Relaxed surfaces of PbSn2Te4 (R-3m)

Miller indices refer to the conventional cell with roughly a = 4.3 Å, c = 42.4 Å. A slab's termination, or an adsorbate's site, needn't be the most stable one. Unless it was free, the lattice is the bulk crystal's, which may come from another functional.

A (0001) slab (PbSn2Te4), relaxed in r2SCAN+rVV10:
7
Lattice="4.2891 0 0 -2.1446 3.7145 0 0 0 25.6885" pbc="T T F"
Te 0 0 7.222
Sn 2.145 1.238 8.841
Te 0 2.476 10.827
Pb 0 0 12.844
Te 2.145 1.238 14.862
Sn 0 2.476 16.847
Te 0 0 18.467
